Relaxed surfaces of Mg3SeTe2 (Cmc21)

Miller indices refer to the conventional cell with roughly a = 13.3 Å, b = 7.6 Å, c = 7.2 Å. A slab's termination, or an adsorbate's site, needn't be the most stable one. Unless it was free, the lattice is the bulk crystal's, which may come from another functional.

A (100) slab (12 Mg, 4 Se and 8 Te atoms), relaxed in r2SCAN+rVV10:
24
Lattice="7.2031 0 0 0 7.6759 0 0 0 25.3557" pbc="T T F"
Te 0.812 1.439 6.933
Te 4.413 6.237 6.933
Mg 3.364 0.943 7.723
Mg 6.966 6.733 7.723
Mg 7.094 2.694 9.21
Mg 3.492 4.982 9.21
Se 4.481 2.577 9.355
Se 0.88 5.099 9.355
Te 0.906 1.307 11.454
Mg 3.709 1.376 11.511
Mg 0.107 6.3 11.511
Te 4.508 6.368 11.454
Mg 0.107 2.462 13.845
Mg 3.709 5.214 13.845
Te 4.508 2.531 13.901
Te 0.906 5.145 13.901
Se 0.88 1.261 16.001
Se 4.481 6.415 16.001
Mg 3.492 1.144 16.146
Mg 7.094 6.532 16.146
Mg 6.966 2.895 17.633
Mg 3.364 4.781 17.633
Te 4.413 2.399 18.423
Te 0.812 5.277 18.423

A (110) slab (12 Mg, 4 Se and 8 Te atoms), relaxed in r2SCAN+rVV10 with the first 8 atoms held:
24
Lattice="7.2031 0 0 0 7.6969 0 0 0 25.5332" pbc="T T F"
Te 4.436 1.324 11.548
Mg 0.022 1.376 11.473
Te 0.835 6.415 11.645
Mg 3.623 6.363 11.72
Te 0.835 2.632 13.821
Mg 3.623 2.723 13.814
Se 4.432 5.169 13.855
Mg 7.015 5.217 13.939
Te 0.734 6.339 6.947
Se 4.371 1.39 7.138
Mg 3.29 6.904 7.634
Mg 6.75 0.951 7.756
Mg 3.43 2.509 9.202
Se 0.82 2.543 9.315
Mg 0.059 5.039 9.293
Te 4.443 5.104 9.378
Te 4.458 1.233 15.997
Mg 3.448 6.311 15.985
Se 0.829 6.36 16.013
Mg 0.072 1.158 16.116
Mg 6.931 4.771 17.696
Mg 3.316 2.895 17.862
Te 4.368 5.325 18.401
Te 0.743 2.38 18.504

A (310) slab (18 Mg, 6 Se and 12 Te atoms), relaxed in r2SCAN+rVV10:
36
Lattice="7.2031 0 0 0 13.3073 0 0 0 23.5858" pbc="T T F"
Te 4.319 4.456 6.959
Te 4.358 13.296 7.041
Se 4.412 8.947 7.207
Mg 6.842 4.479 7.78
Mg 6.717 9.042 8.042
Mg 6.847 13.195 7.987
Mg 3.755 6.781 8.342
Mg 3.538 11.021 8.376
Mg 3.763 2.243 8.537
Te 0.927 6.751 8.61
Te 0.911 2.228 8.698
Se 0.902 11.086 8.661
Te 4.563 11.127 11.025
Se 4.521 2.279 11.069
Te 4.544 6.595 11.066
Mg 0.165 11.123 11.155
Mg 7.102 2.373 11.315
Mg 0.13 6.536 11.301
Mg 3.731 0.154 12.285
Mg 3.5 4.317 12.271
Mg 3.767 8.874 12.431
Te 0.942 0.095 12.52
Se 0.92 4.411 12.517
Te 0.961 8.871 12.561
Te 4.512 4.462 14.888
Se 4.503 8.911 14.925
Mg 0.162 4.447 15.049
Te 4.528 13.246 14.976
Mg 7.14 8.976 15.21
Mg 0.153 13.216 15.243
Mg 3.115 10.955 15.544
Mg 3.245 6.802 15.599
Mg 3.24 2.211 15.805
Se 0.811 11.05 16.379
Te 0.756 6.701 16.545
Te 0.718 2.234 16.627

A (010) slab (18 Mg, 6 Se and 12 Te atoms), relaxed in r2SCAN+rVV10:
36
Lattice="7.2031 0 0 0 13.3436 0 0 0 23.5628" pbc="T T F"
Te 0.755 4.494 7.048
Te 0.755 8.849 7.048
Se 0.785 0 7.126
Mg 3.123 0 7.829
Mg 3.254 4.571 7.971
Mg 3.254 8.773 7.971
Mg 0.155 2.133 8.346
Mg 0.155 11.211 8.346
Te 4.533 2.216 8.6
Mg 7.146 6.672 8.56
Te 4.533 11.127 8.6
Se 4.481 6.672 8.728
Se 0.93 6.672 11.012
Te 0.939 2.2 11.075
Mg 3.525 6.672 11.147
Te 0.939 11.143 11.075
Mg 3.727 2.1 11.295
Mg 3.727 11.243 11.295
Mg 0.125 4.572 12.268
Mg 0.125 8.772 12.268
Mg 7.126 0 12.416
Te 4.54 4.472 12.488
Te 4.54 8.872 12.488
Se 4.532 0 12.55
Se 0.879 0 14.835
Mg 3.544 0 15.003
Te 0.931 4.456 14.963
Te 0.931 8.888 14.963
Mg 3.757 4.539 15.216
Mg 3.757 8.804 15.216
Mg 6.856 2.101 15.592
Mg 6.856 11.243 15.592
Mg 6.725 6.672 15.734
Se 4.386 6.672 16.437
Te 4.356 2.177 16.515
Te 4.356 11.166 16.515
